Relaxed structures: Fm-3m Al(111) on P-1 Bi4O7(100)

15 cells of Al(111) on 2 of Bi4O7(100), with [01-1] along [01-1]; the film is strained by +3.8% and −3.0% in the plane and +0.1% along its normal. The learned potential PET-MAD placed the film on the substrate, for up to three pairs of terminations. DFT then relaxed up to 6 Å on each side of the interface, with the rest of the substrate held and the rest of the film rigid, and the same atoms of each slab alone.

The interface (Al90Bi64O112), relaxed in r2SCAN+rVV10:
266
Lattice="-4.6123 7.4442 0 -9.2783 -7.4442 0 0 0 53.76" pbc="T T F"
O -11.777 -2.257 6.644
O -4.832 -2.257 6.644
Bi -9.694 -2.726 6.911
Bi -7.361 4.718 6.911
O -7.498 -3.486 7.441
O -5.165 3.958 7.441
O -9.87 -4.926 7.845
O -7.537 2.518 7.845
O -8.779 -0.973 7.909
O -1.834 -0.973 7.909
Bi -7.488 -5.461 8.298
Bi -6.068 -2.179 8.262
Bi -5.155 1.983 8.298
Bi -3.735 5.266 8.262
O -10.46 -2.645 9.11
O -3.515 -2.645 9.11
O -5.727 -4.288 9.189
O -3.394 3.157 9.189
O -11.167 0.267 9.581
O -4.222 0.267 9.581
Bi -10.625 -4.679 9.739
Bi -8.292 2.765 9.739
Bi -9.484 -0.883 9.846
Bi -2.538 -0.883 9.846
O -8.461 -4.885 10.207
O -6.128 2.559 10.207
O -8.287 0.778 10.45
O -1.342 0.778 10.45
O -7.723 -1.881 10.595
O -5.39 5.563 10.595
Bi -7.11 -3.694 11.576
Bi -13.046 -0.02 11.609
Bi -6.101 -0.02 11.609
Bi -4.777 3.75 11.576
O -11.042 -4.172 11.679
O -8.709 3.272 11.679
O -10.318 -1.071 11.793
O -3.373 -1.071 11.793
O -5.845 -1.851 12.943
O -11.984 1.464 12.946
O -5.039 1.464 12.946
O -3.512 5.594 12.943
Bi -9.599 0.961 12.969
Bi -2.654 0.961 12.969
O -8.313 -3.142 13.286
Bi -10.698 -2.639 13.264
Bi -3.753 -2.639 13.264
O -7.507 0.172 13.289
O -0.562 0.172 13.289
O -5.98 4.302 13.286
O -9.912 -0.601 14.524
O -2.967 -0.601 14.524
O -9.123 2.505 14.495
O -2.178 2.505 14.495
Bi -7.221 -1.673 14.617
Bi -4.888 5.771 14.617
Bi -8.594 -5.356 14.665
Bi -6.261 2.088 14.665
O -11.885 -2.393 15.659
O -4.94 -2.393 15.659
O -12.653 0.268 15.704
O -5.707 0.268 15.704
O -7.122 -4.158 15.759
O -4.789 3.286 15.759
Bi -10.897 -0.671 16.39
Bi -3.952 -0.671 16.39
Bi -9.731 3.051 16.39
Bi -2.785 3.051 16.39
O -10.06 -4.629 17.02
O -7.727 2.815 17.02
O -9.142 -1.611 17.076
O -2.196 -1.611 17.076
O -9.909 1.05 17.12
O -2.964 1.05 17.12
Bi -8.588 -3.431 18.114
Bi -6.255 4.013 18.114
Bi -7.627 0.33 18.162
Bi -0.682 0.33 18.162
O -5.726 -3.848 18.285
O -11.882 -0.741 18.255
O -4.937 -0.741 18.255
O -3.393 3.596 18.285
O -8.869 -5.645 19.493
O -7.341 -1.515 19.49
Bi -11.096 1.297 19.516
Bi -4.151 1.297 19.516
O -6.536 1.799 19.493
O -5.008 5.929 19.49
O -9.81 -2.806 19.833
Bi -12.195 -2.304 19.811
Bi -5.25 -2.304 19.811
O -9.004 0.508 19.836
O -2.059 0.508 19.836
O -7.477 4.638 19.833
O -6.008 -4.603 21.042
O -3.675 2.841 21.042
O -11.409 -0.266 21.071
O -4.463 -0.266 21.071
Bi -10.09 -5.02 21.212
Bi -8.718 -1.337 21.164
Bi -1.773 -1.337 21.164
Bi -7.757 2.424 21.212
O -6.436 -2.057 22.206
O -4.103 5.387 22.206
O -9.537 -6.84 22.251
O -8.619 -3.822 22.306
O -7.204 0.604 22.251
O -6.286 3.622 22.306
Bi -6.615 -4.058 22.937
Bi -12.394 -0.336 22.937
Bi -5.449 -0.336 22.937
Bi -4.282 3.386 22.937
O -10.638 -1.275 23.622
O -3.693 -1.275 23.622
O -9.224 3.151 23.567
O -2.279 3.151 23.567
O -11.406 1.386 23.667
O -4.461 1.386 23.667
Bi -10.085 -3.095 24.661
Bi -9.124 0.666 24.709
Bi -2.179 0.666 24.709
Bi -7.752 4.349 24.661
O -7.222 -3.513 24.832
O -13.379 -0.406 24.802
O -6.434 -0.406 24.802
O -4.889 3.932 24.832
O -10.366 -5.309 26.04
O -8.838 -1.179 26.037
O -1.893 -1.179 26.037
O -8.033 2.135 26.04
Bi -7.98 -5.812 26.063
Bi -5.647 1.632 26.063
O -11.306 -2.471 26.38
O -4.361 -2.471 26.38
Bi -6.746 -1.968 26.357
O -10.501 0.843 26.383
O -3.556 0.843 26.383
Bi -4.413 5.476 26.357
O -5.722 -0.084 27.531
O -12.966 0.009 27.455
Bi -3.426 -0.936 27.606
Bi -10.188 -0.973 27.764
Bi -9.309 2.578 27.774
Bi -2.362 2.71 27.786
O -5.311 3.034 27.792
O -7.556 -4.565 27.864
O -8.627 0.747 28.514
O -8.213 -1.817 28.666
O -1.793 0.773 28.718
O -10.423 -3.388 29.137
O -7.945 3.709 29.29
Bi -9.093 -7.163 29.416
Bi -6.958 -0.23 29.436
O -4.646 5.643 29.416
Bi -7.971 -3.653 29.681
Bi -5.624 3.642 29.738
O -6.034 -2.508 29.847
O -3.47 2.776 30.07
O -10.99 -0.599 30.302
O -10.209 2.302 30.541
Bi -11.569 -2.643 30.773
Bi -4.541 -3.386 31.015
O -5.686 1.586 31.048
Bi -3.303 1.033 31.181
O -1.129 1.301 31.441
O -8.134 -0.051 31.569
Bi -10.177 0.644 31.818
O -9.857 -3.068 32.01
Bi -6.676 0.956 32.731
O -7.767 -5.165 33.029
Bi -9.903 -4.878 32.988
O -8.687 2.38 33.032
O -5.139 -0.644 33.093
O -3.347 2.136 33.061
Al -7.25 -5.243 34.665
Al -8.874 2.249 34.729
Al -4.77 -0.837 34.757
Al -3.529 2.063 34.773
O -11.704 0.422 35.065
O -8.929 0.432 35.089
Al -5.914 -3.164 35.796
Al -10.311 -0.511 35.769
Al -2.151 -0.371 35.792
Al -7.752 4.445 35.843
Al -5.003 4.647 35.83
Al -11.565 -2.978 35.88
Al -8.727 -2.956 35.92
Al -7.456 -0.381 35.871
Al -13.178 -0.282 35.877
Al -6.069 2.073 35.88
Al -10.112 -5.384 35.976
Al -11.638 -1.276 38.141
Al -6.051 -1.288 38.144
Al -3.322 -1.287 38.138
Al -9.138 3.644 38.122
Al -8.56 -6.223 38.178
Al -7.292 -3.782 38.163
Al -10.123 -3.743 38.193
Al -8.837 -1.261 38.154
Al -10.376 1.203 38.193
Al -7.585 1.235 38.163
Al -4.797 1.199 38.169
Al -2.096 1.195 38.193
Al -6.356 3.71 38.156
Al -3.606 3.676 38.163
Al -5.154 6.198 38.181
Al -8.703 -4.6 40.468
Al -5.925 -4.6 40.468
Al -10.24 -2.118 40.468
Al -7.462 -2.118 40.468
Al -4.684 -2.118 40.468
Al -11.777 0.363 40.468
Al -8.999 0.363 40.468
Al -6.221 0.363 40.468
Al -3.443 0.363 40.468
Al -0.665 0.363 40.468
Al -7.759 2.844 40.468
Al -4.981 2.844 40.468
Al -2.203 2.844 40.468
Al -6.518 5.326 40.468
Al -3.74 5.326 40.468
Al -10.042 -5.427 42.766
Al -7.264 -5.427 42.766
Al -11.58 -2.946 42.766
Al -8.802 -2.946 42.766
Al -6.023 -2.946 42.766
Al -13.117 -0.464 42.766
Al -10.339 -0.464 42.766
Al -7.561 -0.464 42.766
Al -4.783 -0.464 42.766
Al -2.005 -0.464 42.766
Al -9.098 2.017 42.766
Al -6.32 2.017 42.766
Al -3.542 2.017 42.766
Al -7.858 4.499 42.766
Al -5.079 4.499 42.766
Al -8.642 -6.274 45.056
Al -10.18 -3.793 45.056
Al -7.402 -3.793 45.056
Al -11.717 -1.312 45.056
Al -8.939 -1.312 45.056
Al -6.161 -1.312 45.056
Al -3.383 -1.312 45.056
Al -10.476 1.17 45.056
Al -7.698 1.17 45.056
Al -4.92 1.17 45.056
Al -2.142 1.17 45.056
Al -9.236 3.651 45.056
Al -6.458 3.651 45.056
Al -3.68 3.651 45.056
Al -5.217 6.133 45.056
Al -8.758 -4.634 47.372
Al -5.98 -4.634 47.372
Al -10.295 -2.152 47.372
Al -7.517 -2.152 47.372
Al -4.739 -2.152 47.372
Al -11.833 0.329 47.372
Al -9.055 0.329 47.372
Al -6.276 0.329 47.372
Al -3.498 0.329 47.372
Al -0.72 0.329 47.372
Al -7.814 2.811 47.372
Al -5.036 2.811 47.372
Al -2.258 2.811 47.372
Al -6.573 5.292 47.372
Al -3.795 5.292 47.372

The strained slab of Fm-3m Al(111) alone (Al90), relaxed in r2SCAN+rVV10:
90
Lattice="-4.6123 7.4442 0 -9.2783 -7.4442 0 0 0 25.6" pbc="T T F"
Al -9.938 -5.309 7.007
Al -7.159 -5.309 7.007
Al -11.475 -2.827 7.007
Al -8.697 -2.828 7.007
Al -5.919 -2.828 7.007
Al -13.012 -0.346 7.007
Al -10.234 -0.346 7.007
Al -7.456 -0.346 7.007
Al -4.678 -0.346 7.007
Al -1.9 -0.346 7.007
Al -8.993 2.135 7.007
Al -6.215 2.135 7.007
Al -3.437 2.135 7.007
Al -7.753 4.617 7.007
Al -4.975 4.617 7.007
Al -8.514 -6.151 9.346
Al -10.051 -3.669 9.346
Al -7.273 -3.669 9.346
Al -11.589 -1.188 9.346
Al -8.81 -1.188 9.346
Al -6.032 -1.188 9.346
Al -3.254 -1.188 9.346
Al -10.348 1.294 9.346
Al -7.57 1.294 9.346
Al -4.792 1.294 9.346
Al -2.013 1.294 9.346
Al -9.107 3.775 9.346
Al -6.329 3.775 9.346
Al -3.551 3.775 9.346
Al -5.088 6.256 9.346
Al -8.643 -4.517 11.652
Al -5.865 -4.517 11.652
Al -10.18 -2.036 11.652
Al -7.402 -2.036 11.652
Al -4.624 -2.036 11.652
Al -11.718 0.446 11.652
Al -8.94 0.446 11.652
Al -6.161 0.446 11.652
Al -3.383 0.446 11.652
Al -0.605 0.446 11.652
Al -7.699 2.927 11.652
Al -4.921 2.927 11.652
Al -2.143 2.927 11.652
Al -6.458 5.409 11.652
Al -3.68 5.409 11.652
Al -9.982 -5.344 13.95
Al -7.204 -5.344 13.95
Al -11.52 -2.863 13.95
Al -8.742 -2.863 13.95
Al -5.963 -2.863 13.95
Al -13.057 -0.381 13.95
Al -10.279 -0.381 13.95
Al -7.501 -0.381 13.95
Al -4.723 -0.381 13.95
Al -1.945 -0.381 13.95
Al -9.038 2.1 13.95
Al -6.26 2.1 13.95
Al -3.482 2.1 13.95
Al -7.798 4.581 13.95
Al -5.02 4.581 13.95
Al -8.582 -6.192 16.24
Al -10.12 -3.71 16.24
Al -7.342 -3.71 16.24
Al -11.657 -1.229 16.24
Al -8.879 -1.229 16.24
Al -6.101 -1.229 16.24
Al -3.323 -1.229 16.24
Al -10.416 1.253 16.24
Al -7.638 1.253 16.24
Al -4.86 1.253 16.24
Al -2.082 1.253 16.24
Al -9.176 3.734 16.24
Al -6.398 3.734 16.24
Al -3.62 3.734 16.24
Al -5.157 6.215 16.24
Al -8.698 -4.551 18.555
Al -5.92 -4.551 18.555
Al -10.235 -2.069 18.555
Al -7.457 -2.069 18.555
Al -4.679 -2.069 18.555
Al -11.773 0.412 18.555
Al -8.995 0.412 18.555
Al -6.217 0.412 18.555
Al -3.438 0.412 18.555
Al -0.66 0.412 18.555
Al -7.754 2.893 18.555
Al -4.976 2.893 18.555
Al -2.198 2.893 18.555
Al -6.513 5.375 18.555
Al -3.735 5.375 18.555

The interface (Al90Bi64O112), relaxed in r2SCAN+rVV10:
266
Lattice="-4.6123 7.4442 0 -9.2783 -7.4442 0 0 0 53.76" pbc="T T F"
Bi -8.3 0.657 6.728
Bi -1.355 0.657 6.728
O -10.294 1.273 6.789
O -3.349 1.273 6.789
O -12.98 -0.14 7.272
O -6.035 -0.14 7.272
O -8.596 -0.978 8.046
O -1.65 -0.978 8.046
O -9.995 -5.363 8.12
Bi -11.799 1.612 8.136
Bi -4.854 1.612 8.136
O -7.662 2.081 8.12
Bi -12.75 -1.768 8.535
Bi -5.805 -1.768 8.535
O -10.604 -2.74 9.351
O -3.659 -2.74 9.351
O -11.401 -0.213 9.389
O -4.456 -0.213 9.389
O -10.391 2.692 9.599
O -3.446 2.692 9.599
Bi -9.419 -1.099 9.929
Bi -2.473 -1.099 9.929
Bi -10.681 -4.777 9.989
Bi -8.348 2.667 9.989
O -7.465 -1.98 10.363
O -5.133 5.465 10.363
O -8.694 -4.973 10.692
O -8.454 0.622 10.692
O -1.509 0.622 10.692
O -6.361 2.471 10.692
Bi -7.098 -3.817 11.652
Bi -4.765 3.627 11.652
O -10.237 -1.145 11.848
O -3.292 -1.145 11.848
Bi -13.102 0.056 11.779
Bi -6.157 0.056 11.779
O -11.227 -4.248 11.941
O -8.895 3.196 11.941
O -5.845 -1.851 13.079
Bi -9.599 0.961 13.105
Bi -2.654 0.961 13.105
O -11.984 1.464 13.082
O -5.039 1.464 13.082
O -3.512 5.594 13.079
O -8.313 -3.142 13.422
Bi -10.698 -2.639 13.399
Bi -3.753 -2.639 13.399
O -7.507 0.172 13.425
O -0.562 0.172 13.425
O -5.98 4.302 13.422
O -9.123 2.505 14.63
O -2.178 2.505 14.63
O -9.912 -0.601 14.66
O -2.967 -0.601 14.66
Bi -8.594 -5.356 14.801
Bi -7.221 -1.673 14.753
Bi -6.261 2.088 14.801
Bi -4.888 5.771 14.753
O -11.885 -2.393 15.795
O -4.94 -2.393 15.795
O -12.653 0.268 15.84
O -5.707 0.268 15.84
O -7.122 -4.158 15.895
O -4.789 3.286 15.895
Bi -10.897 -0.671 16.525
Bi -3.952 -0.671 16.525
Bi -9.731 3.051 16.525
Bi -2.785 3.051 16.525
O -10.06 -4.629 17.156
O -9.142 -1.611 17.211
O -2.196 -1.611 17.211
O -7.727 2.815 17.156
O -9.909 1.05 17.256
O -2.964 1.05 17.256
Bi -8.588 -3.431 18.25
Bi -7.627 0.33 18.298
Bi -0.682 0.33 18.298
Bi -6.255 4.013 18.25
O -5.726 -3.848 18.421
O -11.882 -0.741 18.391
O -4.937 -0.741 18.391
O -3.393 3.596 18.421
O -8.869 -5.645 19.629
O -7.341 -1.515 19.626
O -6.536 1.799 19.629
O -5.008 5.929 19.626
Bi -11.096 1.297 19.652
Bi -4.151 1.297 19.652
Bi -12.195 -2.304 19.946
Bi -5.25 -2.304 19.946
O -9.81 -2.806 19.969
O -9.004 0.508 19.972
O -2.059 0.508 19.972
O -7.477 4.638 19.969
O -6.008 -4.603 21.177
O -11.409 -0.266 21.207
O -4.463 -0.266 21.207
O -3.675 2.841 21.177
Bi -10.09 -5.02 21.348
Bi -8.718 -1.337 21.3
Bi -1.773 -1.337 21.3
Bi -7.757 2.424 21.348
O -6.436 -2.057 22.342
O -4.103 5.387 22.342
O -9.537 -6.84 22.386
O -8.619 -3.822 22.442
O -7.204 0.604 22.386
O -6.286 3.622 22.442
Bi -6.615 -4.058 23.072
Bi -12.394 -0.336 23.072
Bi -5.449 -0.336 23.072
Bi -4.282 3.386 23.072
O -9.224 3.151 23.703
O -2.279 3.151 23.703
O -10.638 -1.275 23.758
O -3.693 -1.275 23.758
O -11.406 1.386 23.803
O -4.461 1.386 23.803
Bi -10.085 -3.095 24.797
Bi -9.124 0.666 24.845
Bi -2.179 0.666 24.845
Bi -7.752 4.349 24.797
O -13.379 -0.406 24.938
O -6.434 -0.406 24.938
O -7.222 -3.513 24.967
O -4.889 3.932 24.967
Bi -7.98 -5.812 26.198
O -10.366 -5.309 26.176
O -8.838 -1.179 26.173
O -1.893 -1.179 26.173
Bi -5.647 1.632 26.198
O -8.033 2.135 26.176
O -11.306 -2.471 26.516
O -4.361 -2.471 26.516
Bi -6.746 -1.968 26.493
O -10.501 0.843 26.519
O -3.556 0.843 26.519
Bi -4.413 5.476 26.493
O -5.3 3.254 27.646
O -7.331 -4.243 27.716
O -6.021 0.062 27.725
Bi -3.241 -1.029 27.823
O -13.031 0.167 27.788
Bi -9.379 2.756 27.818
Bi -10.156 -1.013 27.883
Bi -2.419 2.841 27.861
O -5.791 5.862 28.697
O -8.121 -1.712 28.794
O -10.159 -3.61 29.153
O -9.241 1.045 29.248
O -8.098 3.976 29.303
O -1.96 1.07 29.485
O -3.444 4.434 29.462
Bi -8.022 -3.667 29.599
Bi -5.551 3.828 29.621
Bi -13.835 -0.025 29.686
Bi -6.58 -0.007 29.746
O -4.921 1.643 30.089
O -7.842 -5.613 30.234
O -6.333 -2.871 30.527
O -4.591 -0.846 30.49
O -11.178 -0.875 30.59
Bi -11.226 -2.916 31.038
Bi -3.306 0.747 31.146
Bi -10.196 0.892 31.131
Bi -4.21 -2.83 31.17
O -9.014 -3.109 31.403
O -2.364 -1.37 31.63
O -8.363 -0.042 31.778
Bi -8.035 -1.831 32.757
Bi -5.556 5.071 32.819
O -6.913 3.409 32.871
O -9.99 -1.754 33.575
Al -7.509 3.079 34.476
O -4.446 -3.379 34.695
O -3.225 -0.847 34.824
O -3.503 4.097 34.799
Al -10.027 -1.624 35.32
Al -4.6 -1.754 35.539
Al -2.022 3.226 35.533
Al -6.312 5.815 35.55
Al -9.713 -6.614 35.633
Al -5.742 -4.297 35.594
Al -8.493 -4.177 35.634
Al -12.812 -1.665 35.618
Al -11.601 0.763 35.586
Al -3.264 0.799 35.624
Al -8.769 0.828 35.652
Al -6.056 0.85 35.665
Al -4.911 3.273 35.664
Al -7.265 -1.634 35.8
Al -11.359 -2.521 37.847
Al -9.85 -4.996 37.948
Al -7.076 -5.01 37.939
Al -5.815 -2.558 37.937
Al -10.153 -0.06 37.904
Al -4.583 -0.047 37.949
Al -1.812 -0.025 37.916
Al -8.923 2.433 37.913
Al -3.349 2.446 37.944
Al -7.671 4.91 37.883
Al -4.88 4.944 37.911
Al -8.626 -2.523 37.958
Al -12.903 -0.037 37.964
Al -7.383 -0.01 37.975
Al -6.156 2.457 37.966
Al -8.444 -5.857 40.229
Al -9.982 -3.375 40.229
Al -7.204 -3.375 40.229
Al -4.425 -3.375 40.229
Al -11.519 -0.894 40.229
Al -8.741 -0.894 40.229
Al -5.963 -0.894 40.229
Al -3.185 -0.894 40.229
Al -10.278 1.588 40.229
Al -7.5 1.588 40.229
Al -4.722 1.588 40.229
Al -1.944 1.588 40.229
Al -6.26 4.069 40.229
Al -3.481 4.069 40.229
Al -5.019 6.55 40.229
Al -8.543 -4.202 42.528
Al -5.765 -4.202 42.528
Al -10.081 -1.721 42.528
Al -7.302 -1.721 42.528
Al -4.524 -1.721 42.528
Al -11.618 0.76 42.528
Al -8.84 0.76 42.528
Al -6.062 0.76 42.528
Al -3.284 0.76 42.528
Al -0.505 0.76 42.528
Al -7.599 3.242 42.528
Al -4.821 3.242 42.528
Al -2.043 3.242 42.528
Al -6.358 5.723 42.528
Al -3.58 5.723 42.528
Al -9.921 -5.05 44.817
Al -7.143 -5.05 44.817
Al -11.459 -2.568 44.817
Al -8.681 -2.568 44.817
Al -5.902 -2.569 44.817
Al -12.996 -0.087 44.817
Al -10.218 -0.087 44.817
Al -7.44 -0.087 44.817
Al -4.662 -0.087 44.817
Al -1.884 -0.087 44.817
Al -8.977 2.394 44.817
Al -6.199 2.394 44.817
Al -3.421 2.394 44.817
Al -7.737 4.876 44.817
Al -4.958 4.876 44.817
Al -8.499 -5.89 47.133
Al -10.037 -3.409 47.133
Al -7.259 -3.409 47.133
Al -4.481 -3.409 47.133
Al -11.574 -0.928 47.133
Al -8.796 -0.928 47.133
Al -6.018 -0.928 47.133
Al -3.24 -0.928 47.133
Al -10.334 1.554 47.133
Al -7.555 1.554 47.133
Al -4.777 1.554 47.133
Al -1.999 1.554 47.133
Al -6.315 4.035 47.133
Al -3.537 4.035 47.133
Al -5.074 6.517 47.133

The interface (Al90Bi64O112), relaxed in r2SCAN+rVV10:
266
Lattice="-4.6123 7.4442 0 -9.2783 -7.4442 0 0 0 53.76" pbc="T T F"
O -13.13 -0.359 6.726
O -6.185 -0.359 6.726
Bi -8.075 0.411 6.779
Bi -1.13 0.411 6.779
O -6.83 -3.565 7.36
O -4.497 3.879 7.36
O -9.911 -5.474 8.097
O -7.578 1.97 8.097
O -8.229 -1.085 8.226
O -5.896 6.36 8.226
Bi -6.114 -1.888 8.319
Bi -3.781 5.557 8.319
Bi -7.225 -5.383 8.416
Bi -4.892 2.061 8.416
O -10.806 0.067 9.037
O -3.861 0.067 9.037
O -10.451 -2.79 9.339
O -3.506 -2.789 9.339
O -5.694 -4.57 9.74
O -3.361 2.875 9.74
Bi -10.562 -4.759 9.978
Bi -9.423 -1.079 9.992
Bi -2.478 -1.079 9.992
Bi -8.229 2.685 9.978
O -8.397 -4.889 10.331
O -6.064 2.555 10.331
O -7.585 -1.966 10.668
O -8.296 0.673 10.723
O -1.351 0.673 10.723
O -5.253 5.478 10.668
Bi -7.043 -3.79 11.747
Bi -4.71 3.654 11.747
Bi -13.111 -0.044 11.776
Bi -6.166 -0.044 11.776
O -10.359 -1.068 11.883
O -3.414 -1.068 11.883
O -10.868 -4.308 11.976
O -8.535 3.137 11.976
O -5.845 -1.851 13.094
Bi -9.599 0.961 13.119
Bi -2.654 0.961 13.119
O -11.984 1.464 13.097
O -5.039 1.464 13.097
O -3.512 5.594 13.094
O -8.313 -3.142 13.436
Bi -10.698 -2.639 13.414
Bi -3.753 -2.639 13.414
O -7.507 0.172 13.44
O -0.562 0.172 13.44
O -5.98 4.302 13.436
O -9.123 2.505 14.645
O -2.178 2.505 14.645
O -9.912 -0.601 14.675
O -2.967 -0.601 14.675
Bi -8.594 -5.356 14.815
Bi -7.221 -1.673 14.767
Bi -6.261 2.088 14.815
Bi -4.888 5.771 14.767
O -11.885 -2.393 15.81
O -4.94 -2.393 15.81
O -7.122 -4.158 15.909
O -12.653 0.268 15.854
O -5.707 0.268 15.854
O -4.789 3.286 15.909
Bi -10.897 -0.671 16.54
Bi -3.952 -0.671 16.54
Bi -9.731 3.051 16.54
Bi -2.785 3.051 16.54
O -10.06 -4.629 17.171
O -9.142 -1.611 17.226
O -2.196 -1.611 17.226
O -7.727 2.815 17.171
O -9.909 1.05 17.27
O -2.964 1.05 17.27
Bi -8.588 -3.431 18.265
Bi -7.627 0.33 18.313
Bi -0.682 0.33 18.313
Bi -6.255 4.013 18.265
O -5.726 -3.848 18.435
O -11.882 -0.741 18.405
O -4.937 -0.741 18.405
O -3.393 3.596 18.435
O -8.869 -5.645 19.644
O -7.341 -1.515 19.64
O -6.536 1.799 19.644
O -5.008 5.929 19.64
Bi -11.096 1.297 19.666
Bi -4.151 1.297 19.666
O -9.81 -2.806 19.983
Bi -12.195 -2.304 19.961
Bi -5.25 -2.304 19.961
O -9.004 0.508 19.987
O -2.059 0.508 19.987
O -7.477 4.638 19.983
O -6.008 -4.603 21.192
O -11.409 -0.266 21.222
O -4.463 -0.266 21.222
O -3.675 2.841 21.192
Bi -8.718 -1.337 21.314
Bi -1.773 -1.337 21.314
Bi -10.09 -5.02 21.362
Bi -7.757 2.424 21.362
O -9.537 -6.84 22.401
O -6.436 -2.057 22.357
O -7.204 0.604 22.401
O -4.103 5.387 22.357
O -8.619 -3.822 22.456
O -6.286 3.622 22.456
Bi -6.615 -4.058 23.087
Bi -12.394 -0.336 23.087
Bi -5.449 -0.336 23.087
Bi -4.282 3.386 23.087
O -9.224 3.151 23.718
O -2.279 3.151 23.718
O -10.638 -1.275 23.773
O -3.693 -1.275 23.773
O -11.406 1.386 23.817
O -4.461 1.386 23.817
Bi -10.085 -3.095 24.812
Bi -7.752 4.349 24.812
Bi -9.124 0.666 24.86
Bi -2.179 0.666 24.86
O -7.222 -3.513 24.982
O -13.379 -0.406 24.952
O -6.434 -0.406 24.952
O -4.889 3.932 24.982
Bi -7.98 -5.812 26.213
O -10.366 -5.309 26.191
O -8.838 -1.179 26.187
O -1.893 -1.179 26.187
Bi -5.647 1.632 26.213
O -8.033 2.135 26.191
O -11.306 -2.471 26.53
O -4.361 -2.471 26.53
Bi -6.746 -1.968 26.508
O -10.501 0.843 26.534
O -3.556 0.843 26.534
Bi -4.413 5.476 26.508
O -7.51 -4.284 27.735
O -12.833 0.02 27.73
Bi -10.263 -0.976 27.844
O -6.042 0.122 27.798
O -5.123 3.095 27.761
Bi -3.223 -0.984 27.873
Bi -2.352 2.667 27.904
Bi -9.376 2.76 27.873
O -5.819 5.603 28.754
O -1.746 0.886 28.938
O -7.929 -1.794 28.951
O -9.291 0.99 29.224
O -7.882 3.726 29.327
O -10.173 -3.678 29.401
Bi -8.021 -3.736 29.664
Bi -5.662 3.716 29.656
Bi -4.563 7.335 29.67
Bi -6.62 -0.036 29.796
O -3.607 4.102 30.027
O -5.95 -3.894 30.23
O -4.658 -1.067 30.168
O -7.908 -5.75 30.262
O -11.249 -0.837 30.458
O -5.591 1.832 30.454
Bi -10.504 1.079 30.967
Bi -4.199 -2.865 31.114
Bi -11.161 -2.853 31.2
Bi -3.248 0.962 31.461
O -6.466 4.556 31.454
O -8.653 -3.156 31.619
O -1.337 0.029 31.828
O -8.734 -0.263 32.518
Bi -7.328 -1.892 32.673
O -2.72 2.604 32.783
Bi -5.32 5.746 32.861
O -4.065 -0.236 32.997
Al -9.165 0.035 34.168
O -9.501 1.777 34.459
Al -2.534 2.557 34.5
O -10.693 -0.822 34.569
Al -3.926 -0.043 34.708
Al -6.845 4.895 35.273
Al -9.1 -5.011 35.373
Al -6.322 -4.977 35.39
Al -7.798 -2.592 35.392
Al -10.58 -2.495 35.361
Al -12.191 -0.075 35.37
Al -1.125 0.071 35.389
Al -5.305 2.399 35.399
Al -8.079 2.472 35.389
Al -5.011 -2.463 35.494
Al -6.654 -0.025 35.498
Al -4.031 4.779 35.547
Al -9.011 -6.654 37.712
Al -10.528 -4.174 37.703
Al -7.757 -4.183 37.737
Al -12.037 -1.694 37.72
Al -9.265 -1.68 37.681
Al -6.488 -1.683 37.726
Al -3.694 -1.654 37.714
Al -10.831 0.807 37.696
Al -8.063 0.802 37.702
Al -5.255 0.783 37.717
Al -2.507 0.821 37.654
Al -3.995 3.23 37.748
Al -9.55 3.284 37.697
Al -6.78 3.264 37.723
Al -5.566 5.749 37.685
Al -7.601 -5.802 40.013
Al -9.138 -3.32 40.013
Al -6.36 -3.32 40.013
Al -10.676 -0.839 40.013
Al -7.898 -0.839 40.013
Al -5.12 -0.839 40.013
Al -2.341 -0.839 40.013
Al -9.435 1.642 40.013
Al -6.657 1.642 40.013
Al -3.879 1.642 40.013
Al -1.101 1.642 40.013
Al -8.194 4.124 40.013
Al -5.416 4.124 40.013
Al -2.638 4.124 40.013
Al -4.176 6.605 40.013
Al -9.04 -4.975 42.311
Al -6.261 -4.975 42.311
Al -10.577 -2.493 42.311
Al -7.799 -2.493 42.311
Al -5.021 -2.493 42.311
Al -12.114 -0.012 42.311
Al -9.336 -0.012 42.311
Al -6.558 -0.012 42.311
Al -3.78 -0.012 42.311
Al -1.002 -0.012 42.311
Al -8.095 2.469 42.311
Al -5.317 2.469 42.311
Al -2.539 2.469 42.311
Al -6.855 4.951 42.311
Al -4.077 4.951 42.311
Al -8.902 -6.609 44.601
Al -10.44 -4.127 44.601
Al -7.661 -4.127 44.601
Al -11.977 -1.646 44.601
Al -9.199 -1.646 44.601
Al -6.421 -1.646 44.601
Al -3.643 -1.646 44.601
Al -10.736 0.836 44.601
Al -7.958 0.836 44.601
Al -5.18 0.836 44.601
Al -2.402 0.836 44.601
Al -9.496 3.317 44.601
Al -6.717 3.317 44.601
Al -3.939 3.317 44.601
Al -5.477 5.798 44.601
Al -7.546 -5.768 46.916
Al -9.083 -3.287 46.916
Al -6.305 -3.287 46.916
Al -10.621 -0.805 46.916
Al -7.843 -0.805 46.916
Al -5.064 -0.805 46.916
Al -2.286 -0.805 46.916
Al -9.38 1.676 46.916
Al -6.602 1.676 46.916
Al -3.824 1.676 46.916
Al -1.046 1.676 46.916
Al -8.139 4.157 46.916
Al -5.361 4.157 46.916
Al -2.583 4.158 46.916
Al -4.12 6.639 46.916
